Relaxed crystal structures

NaCaAs (F-43m), relaxed in r2SCAN:
{"group": "F-43m", "cell": {"a": 6.917}, "sites": [["As", "4a", 0, 0, 0], ["Ca", "4c", 0.25, 0.25, 0.25], ["Na", "4d", 0.75, 0.75, 0.75]]}
